Relaxed structures from a DFT study of a Si dangling bond (backed by three Si) near the interface of ZrO2/SiO2 on Si(001)

They can include metastable forms and reference structures, such as a clean host or a free molecule. Learned potentials proposed many of the starting structures, and made any amorphous part.

A periodic cell (H7O260Si244Zr66, net moment 1 μB), relaxed in HSE06:
577
Lattice="10.8885 10.8885 0 -10.8885 10.8885 0 1.0815 -0.3679 38.1182" pbc="T T T"
O -2.555 8.094 0.231
O -8.033 13.606 0.169
O 2.879 13.594 0.178
O -2.567 19.001 0.233
Si -1.419 9.252 0.29
Si -6.854 14.727 0.3
Si 4.047 14.726 0.307
Si -1.419 20.148 0.288
Si 1.599 1.716 0.431
Si 2.012 7.043 0.392
Si 1.626 12.587 0.441
Si 2.015 17.931 0.389
Si -3.68 6.961 0.518
Si -6.776 9.379 0.451
Si 4.114 9.376 0.457
Si -3.691 17.869 0.522
Si -1.704 3.565 0.642
Si -3.399 12.647 0.599
Si 7.515 12.675 0.596
Si -1.74 14.413 0.63
Si 0.253 8.137 1.57
Si -8.057 10.933 1.641
Si 0.253 19.026 1.564
Si 3.032 5.449 1.735
Si -2.405 10.883 1.739
Si 2.844 10.926 1.659
Si 8.487 10.896 1.739
Si -5.221 13.655 1.676
Si 5.683 13.658 1.685
Si 3.034 16.338 1.733
Si -2.574 5.375 1.826
Si -5.247 8.181 1.77
Si 5.638 8.188 1.786
Si 0.109 13.648 1.836
Si -2.562 16.262 1.785
Si 0.109 2.749 1.874
Si -1.096 6.784 3.019
Si -9.356 9.524 3.019
Si 1.534 9.521 3.026
Si -6.617 12.257 3.001
Si 4.283 12.258 3.007
Si -1.095 17.667 3.004
Si 1.565 4.147 3.087
Si -6.543 6.789 3.146
Si -3.851 9.556 3.074
Si 7.04 9.566 3.076
Si 1.559 15.036 3.074
Si -1.099 1.284 3.214
Si -3.958 4.097 3.184
Si 4.342 6.788 3.15
Si -1.1 12.181 3.19
Si -3.949 14.983 3.154
Si -7.973 8.181 4.405
Si -2.479 8.153 4.396
Si 2.915 8.178 4.412
Si -5.255 10.907 4.405
Si 5.637 10.908 4.414
Si -7.957 13.618 4.401
Si -2.533 13.589 4.443
Si 2.927 13.619 4.393
Si -2.477 19.038 4.386
Si -2.534 2.699 4.461
Si 0.218 5.478 4.461
Si -10.628 10.825 4.516
Si 0.257 10.832 4.507
Si -5.235 16.341 4.546
Si 0.216 16.365 4.454
Si -5.243 5.457 4.558
Si -1.152 4.083 5.796
Si 4.26 4.071 5.82
Si -3.829 6.825 5.827
Si 1.57 6.834 5.804
Si -6.6 9.534 5.781
Si -1.149 9.492 5.814
Si 4.289 9.534 5.784
Si -3.9 12.247 5.794
Si 6.987 12.245 5.807
Si -9.28 12.25 5.809
Si 1.607 12.251 5.804
Si -1.154 14.97 5.787
Si 4.251 14.961 5.822
Si -3.828 17.711 5.819
Si 1.569 17.723 5.796
Si -1.148 20.372 5.814
Si -2.523 10.879 7.133
Si 8.367 10.874 7.135
Si 0.215 13.608 7.15
Si 0.216 2.719 7.155
Si -2.493 5.439 7.188
Si 2.916 5.462 7.155
Si -5.225 8.183 7.159
Si 0.209 8.152 7.186
Si 5.666 8.18 7.157
Si -7.934 10.897 7.182
Si 2.953 10.898 7.18
Si -5.246 13.608 7.159
Si 5.637 13.61 7.162
Si -2.493 16.327 7.182
Si 2.911 16.352 7.156
Si 0.21 19.036 7.186
Si -1.17 1.352 8.497
Si -3.888 4.074 8.521
Si 1.565 4.106 8.511
Si -6.593 6.802 8.512
Si 4.298 6.801 8.512
Si -9.315 9.52 8.52
Si -3.859 9.54 8.522
Si 1.573 9.522 8.52
Si 7.029 9.537 8.524
Si -1.171 12.243 8.495
Si -6.571 12.259 8.545
Si 4.314 12.259 8.546
Si -3.886 14.962 8.518
Si 1.561 14.995 8.511
Si -1.143 6.8 8.559
Si -1.143 17.686 8.558
Si 2.955 2.776 9.861
Si -5.24 5.439 9.885
Si 0.213 5.435 9.908
Si 5.65 5.438 9.884
Si -7.935 8.173 9.883
Si -2.521 8.17 9.902
Si 2.955 8.174 9.881
Si 8.368 8.168 9.902
Si -5.192 10.904 9.894
Si 0.17 10.862 9.851
Si 5.695 10.903 9.893
Si 11.059 10.86 9.851
Si -2.538 13.589 9.878
Si 8.349 13.587 9.878
Si 2.953 13.666 9.861
Si 0.211 16.322 9.909
Si 1.562 1.372 11.097
Si 1.561 12.261 11.098
Si -1.201 4.078 11.22
Si -3.9 6.809 11.244
Si 1.588 6.814 11.242
Si 6.989 6.808 11.245
Si -6.531 9.526 11.224
Si 4.357 9.526 11.224
Si -1.202 14.966 11.222
Si 1.587 17.702 11.242
Si 4.317 4.099 11.296
Si -1.182 9.532 11.288
Si 9.707 9.531 11.288
Si -3.86 12.24 11.312
Si 7.027 12.239 11.312
Si 4.316 14.988 11.295
Si -7.92 10.968 12.427
Si 2.968 10.968 12.426
Si 0.174 2.647 12.46
Si 0.174 13.536 12.461
Si -2.551 5.457 12.6
Si 2.967 5.511 12.633
Si 0.22 8.167 12.602
Si -2.551 16.345 12.601
Si 2.966 16.399 12.634
Si 0.22 19.055 12.603
Si -5.205 8.172 12.661
Si 5.683 8.171 12.661
Si -2.557 10.843 12.723
Si 8.332 10.842 12.723
Si -5.211 13.613 12.684
Si 5.677 13.613 12.684
Si 1.531 4.038 13.734
Si 1.531 14.926 13.735
Si -9.22 9.599 13.768
Si 1.668 9.599 13.767
Si -1.159 6.812 13.956
Si -6.612 12.199 13.955
Si -1.105 12.206 13.956
Si 4.276 12.199 13.954
Si 9.784 12.206 13.955
Si -1.159 17.701 13.957
Si -6.635 6.915 14.081
Si 4.254 6.915 14.081
Si -3.877 15.006 14.054
Si 7.011 15.006 14.053
Si -3.882 9.472 14.178
Si 7.006 9.472 14.178
Si 2.62 2.516 15.099
Si 0.042 5.174 15.091
Si 2.62 13.405 15.099
Si 0.042 16.062 15.092
Si 0.562 0.18 15.186
Si -2.167 2.961 15.22
Si -7.609 8.775 15.244
Si 3.279 8.775 15.244
Si 0.562 11.068 15.187
Si -2.167 13.85 15.221
Si -5.79 10.398 15.253
Si 5.099 10.398 15.252
Si -5.032 5.761 15.351
Si 5.856 5.761 15.352
Si -2.644 7.841 15.5
Si 8.245 7.841 15.5
O 1.562 1.39 15.625
O 1.562 12.278 15.626
O -1.052 4.079 15.691
O -1.051 14.968 15.692
O -3.823 6.76 15.796
O 7.065 6.76 15.797
H 0.822 5.796 16.182
H 0.823 16.685 16.183
O 3.037 3.323 16.446
O 3.038 14.211 16.446
O 0.322 10.25 16.589
O -2.718 13.091 16.559
O 8.171 13.091 16.559
O 0.321 21.138 16.588
O 2.5 8.662 16.714
H -5.51 10.825 16.654
H 5.378 10.826 16.653
O 2.499 19.551 16.715
O 5.136 5.397 16.766
O 5.135 16.286 16.766
O -1.977 8.097 16.988
O -1.977 18.985 16.989
Si 1.295 9.371 17.563
Si 1.294 20.26 17.563
Si 2.58 3.392 17.995
O -0.846 5.937 18.045
Si 2.581 14.281 17.995
O -4.413 14.433 17.963
O 6.476 14.434 17.962
O -0.846 16.825 18.044
O 1.068 4.008 18.126
Si -3.02 13.617 18.058
Si 7.868 13.617 18.058
O 1.068 14.895 18.126
Si 5.317 4.647 18.176
Si -1.095 7.526 18.238
Si 5.317 15.536 18.175
Si -1.095 18.414 18.238
O 0.344 8.262 18.252
O 0.343 19.151 18.252
O -1.662 3.5 18.529
O -1.662 14.389 18.53
O -8.246 12.804 18.619
O 2.643 12.803 18.619
O 3.825 4.209 18.666
Si -0.387 4.517 18.692
O -8.917 10.273 18.723
O 1.972 10.272 18.723
O 3.825 15.098 18.666
Si -0.387 15.405 18.692
O -3.396 12.406 19.034
O 7.491 12.407 19.035
O -4.957 5.571 19.357
O 5.932 5.57 19.357
Si -8.836 11.653 19.567
Si 2.053 11.653 19.567
O -1.857 7.776 19.675
O -1.858 18.663 19.676
O 0.548 1.246 19.958
O 0.549 12.134 19.958
O -4.246 10.117 20.051
O 6.641 10.118 20.052
O -0.18 4.746 20.269
Si -3.359 11.462 20.33
Si 7.529 11.463 20.331
O -0.18 15.635 20.269
O -1.775 11.145 20.549
O 9.112 11.146 20.548
Si -4.52 5.208 20.876
O -7.96 11.487 20.91
O 2.929 11.486 20.911
Si -4.52 16.097 20.877
Si -0.502 1.03 21.141
Si -0.501 11.918 21.141
O -3.074 4.564 21.157
O -3.074 15.453 21.158
Si -1.69 8.011 21.277
Si -1.69 18.899 21.277
Zr -4.916 8.827 21.369
Zr 5.972 8.827 21.37
O -5.61 15.063 21.519
O 5.278 15.063 21.518
O -4.539 6.676 21.579
O 6.349 6.676 21.58
O -0.519 8.962 21.671
O -3.831 12.13 21.715
O 7.056 12.13 21.716
O -0.518 19.851 21.669
O 3.252 5.777 21.768
O 3.252 16.666 21.767
Zr -1.175 4.479 21.889
Zr -1.175 15.366 21.888
O -0.859 2.42 21.96
O -6.755 8.25 21.976
O 4.133 8.251 21.975
O -0.858 13.308 21.96
O -1.572 6.604 22.129
O -3.04 8.588 22.078
O 7.849 8.587 22.078
O -1.57 17.493 22.13
O 2.85 3.17 22.241
O 2.851 14.058 22.241
Si 3.892 4.385 22.286
O 1.545 7.696 22.262
Si 3.892 15.273 22.285
O 1.544 18.585 22.261
O 0.162 0.294 22.426
O 0.163 11.182 22.426
Si 3.015 7.2 22.48
Si 3.014 18.088 22.48
O -5.507 10.294 22.664
O 5.382 10.294 22.666
Zr -7.755 11.936 22.828
Zr 3.134 11.937 22.828
O 0.388 4.812 23.236
Zr 0.688 9.24 23.217
O 0.389 15.7 23.236
Zr 0.688 20.128 23.216
Zr -3.315 6.651 23.406
O -8.306 9.977 23.371
O 2.584 9.977 23.372
Zr -3.314 17.539 23.405
Zr -4.312 11.767 23.613
Zr 6.576 11.768 23.615
O -6.016 12.838 23.674
O 4.872 12.837 23.677
O 1.601 1.832 23.821
O 1.602 12.721 23.822
O 3.855 4.606 23.939
O -4.424 5.038 23.944
O 3.854 15.495 23.938
O -4.424 15.927 23.945
O -2.039 4.894 24.022
O -2.038 15.782 24.021
Zr -0.458 1.558 24.054
O 3.343 7.222 24.146
O -5.009 7.632 24.146
O 5.88 7.632 24.146
Zr -0.457 12.447 24.054
O -2.478 12.904 24.098
O 8.409 12.905 24.099
O 3.342 18.11 24.145
Zr -6.456 9.221 24.235
Zr 4.434 9.222 24.237
Zr 1.848 3.844 24.255
Zr 1.849 14.733 24.256
Zr -0.47 6.043 24.83
O 0.568 7.851 24.784
Zr -0.469 16.931 24.828
O 0.568 18.739 24.782
O -2.172 7.46 24.874
O -0.25 10.639 24.851
O 10.637 10.639 24.851
O -2.173 18.348 24.875
O -4.659 10.177 24.987
O 6.229 10.178 24.99
Zr 5.03 5.949 25.106
Zr -3.38 14.527 25.145
Zr 7.507 14.529 25.145
Zr 5.029 16.837 25.105
O -7.178 11.214 25.197
O 3.711 11.214 25.2
O 0.111 3.085 25.358
O 0.112 13.974 25.36
O 1.372 5.497 25.557
O -4.316 12.593 25.624
O 6.573 12.593 25.627
O 1.372 16.385 25.556
Zr -6.357 13.096 25.823
Zr 4.532 13.095 25.827
O 2.709 3.034 25.995
O 2.71 13.923 25.997
Zr 2.137 7.326 26.139
O -7.183 8.775 26.14
O 3.707 8.774 26.142
O -5.301 14.918 26.06
O 5.586 14.918 26.059
Zr 2.136 18.214 26.139
O -4.192 6.287 26.457
O 6.696 6.29 26.46
O 3.749 6.04 26.639
O -2.286 9.78 26.632
O 8.602 9.78 26.632
O 3.749 16.929 26.639
O -1.11 6.017 26.707
O -1.108 16.907 26.707
Zr -2.588 7.597 26.886
Zr 8.3 7.599 26.886
Zr -0.367 10.435 26.918
Zr 10.521 10.435 26.918
Zr -4.08 10.667 26.866
Zr 6.808 10.67 26.869
O 1.473 0.796 27.005
O -2.901 3.764 27.045
O 1.285 9.142 27.013
Zr -7.859 10.477 27.038
Zr 3.031 10.476 27.041
O 1.475 11.685 27.009
O -2.9 14.653 27.043
O 1.284 20.03 27.012
O -0.954 1.475 27.171
O -0.953 12.364 27.17
Zr 0.939 2.74 27.263
Zr 0.939 13.627 27.264
O -6.177 11.797 27.465
O 4.714 11.794 27.468
O -4.396 8.85 27.698
O 6.494 8.853 27.705
Zr -4.387 4.926 28.024
Zr -4.386 15.816 28.024
O -0.908 7.956 28.135
O -0.909 18.847 28.133
O 1.894 6.882 28.191
O 1.887 17.766 28.19
O -0.497 3.94 28.33
O -3.627 12.043 28.303
O 7.263 12.042 28.309
O -0.499 14.829 28.338
O 2.252 3.773 28.453
Zr -1.999 13.389 28.544
Zr 8.891 13.392 28.546
O 2.252 14.657 28.455
Zr 3.361 5.481 28.641
O -5.973 14.576 28.607
O 4.915 14.573 28.604
Zr 3.358 16.366 28.64
O -2.858 6.197 28.677
O -2.854 17.081 28.679
Zr -0.927 5.89 28.881
Zr -0.922 16.781 28.873
O -5.685 6.407 28.988
O 5.206 6.412 28.989
O -8.088 9.691 29.02
O 2.802 9.692 29.024
O -0.264 10.347 29.017
O 10.625 10.348 29.018
Zr 0.836 8.531 29.129
Zr 0.836 19.42 29.129
Zr -5.286 12.777 29.351
Zr 5.603 12.779 29.356
O 0.887 1.893 29.532
Zr -5.106 8.342 29.543
Zr 5.778 8.347 29.549
O 0.883 12.783 29.536
O -3.586 14.36 29.562
O 7.301 14.36 29.565
O -5.482 10.508 29.807
O 5.405 10.511 29.816
O -7.164 12.409 30.035
O 3.724 12.413 30.039
O 0.158 6.972 30.262
O 0.154 17.86 30.261
Zr 2.342 2.976 30.36
O -1.656 12.741 30.43
O 9.24 12.751 30.436
Zr 2.337 13.864 30.367
O 2.867 5.118 30.521
O 2.859 16.004 30.519
O -3.501 8.24 30.551
O 7.381 8.232 30.557
Zr -7.278 10.372 30.678
Zr 3.606 10.377 30.685
Zr -0.007 11.383 30.751
Zr 10.886 11.383 30.752
O -1.33 4.64 30.938
O 0.928 9.378 31.043
O -1.33 15.502 30.987
O 0.928 20.265 31.042
O -6.443 8.503 31.074
O 4.443 8.508 31.085
O -5.035 13.378 31.42
O 5.858 13.382 31.424
Zr -2.97 14.147 31.567
Zr 7.925 14.143 31.573
O 1.948 0.879 31.775
O 1.948 11.769 31.774
O 1.073 3.697 31.859
O 1.079 14.578 31.882
Si -3.173 8.438 32.119
Si 7.716 8.429 32.124
O 3.534 3.414 32.22
Si -0.295 4.508 32.158
O 3.541 14.305 32.217
Si -0.288 15.383 32.204
O -3.805 4.944 32.271
Zr 0.279 7.903 32.327
O -3.818 15.83 32.268
Zr 0.28 18.787 32.325
O 2.43 7.229 32.438
O -1.708 7.889 32.376
O 2.434 18.118 32.434
O -1.706 18.771 32.376
O -3.425 9.982 32.501
O 7.464 9.973 32.507
O -1.004 10.987 32.459
O 9.883 10.984 32.456
Zr 2.533 5.2 32.643
Zr 2.539 16.09 32.643
Si -6.053 13.496 32.688
Si 4.838 13.498 32.692
O 0.355 5.841 32.781
O -3.04 12.628 32.821
O 7.837 12.615 32.818
O 0.365 16.732 32.79
O -4.355 7.608 32.946
O -7.689 9.858 32.875
O 3.191 9.864 32.889
O 6.536 7.602 32.957
Si 8.418 11.148 33.113
Si -2.47 11.156 33.113
O -6.642 12.025 33.062
O 4.244 12.028 33.065
O 4.755 5.972 33.169
Zr -6.809 7.983 33.158
Zr 4.074 7.985 33.165
Si -8.15 11.383 33.162
Si 2.733 11.392 33.167
O 4.757 16.858 33.156
O -1.085 3.613 33.29
Si -4.487 5.961 33.289
Si 6.4 5.956 33.296
O -1.047 14.508 33.366
O -5.456 14.194 34.036
O 5.432 14.195 34.041
O 0.3 8.72 34.134
O 0.299 19.607 34.132
O 1.921 0.796 34.487
O 1.904 11.721 34.479
O 2.435 5.232 34.601
O 2.441 16.114 34.601
O -3.682 5.85 34.702
O -2.619 10.969 34.733
O 8.277 10.969 34.735
O -3.666 16.72 34.699
Si -0.883 3.447 34.941
O 3.415 7.637 35.014
Si -0.875 14.334 35.015
O 3.423 18.519 35.008
O 0.637 2.889 35.299
O -1.624 7.464 35.449
O 0.635 13.782 35.42
O -1.617 18.341 35.448
O 3.494 2.526 35.529
O -1.246 4.912 35.507
O -2.076 13.386 35.492
O 3.5 13.414 35.546
O 8.815 13.397 35.458
Si 1.965 1.944 35.639
Si 2.445 6.472 35.636
Si -0.134 8.14 35.568
Si -5.771 13.674 35.563
Si 5.123 13.675 35.571
O -1.252 15.788 35.603
Si 2.452 17.357 35.633
Si -0.13 19.025 35.566
Si -2.396 6.06 35.68
O -4.676 12.458 35.706
O 6.221 12.46 35.707
Si 1.974 12.828 35.672
Si -2.401 16.947 35.701
Si -3.066 12.129 35.764
Si 7.832 12.138 35.756
O 0.941 6.992 35.929
O 0.95 17.881 35.926
O -0.083 9.213 36.815
O -5.45 14.67 36.816
O 5.45 14.67 36.823
O -0.081 20.1 36.811
O 1.884 1.237 37.096
O 2.875 5.902 37.096
O 1.931 12.068 37.102
O 2.881 16.788 37.093
O -3.025 5.999 37.175
O -3.068 16.929 37.18
O -2.752 11.649 37.265
O 8.163 11.681 37.259
H -0.145 3.623 37.431
H -5.047 9.584 37.359
H 5.845 9.585 37.368
O -6.778 7.882 38.092
O 4.111 7.881 38.096
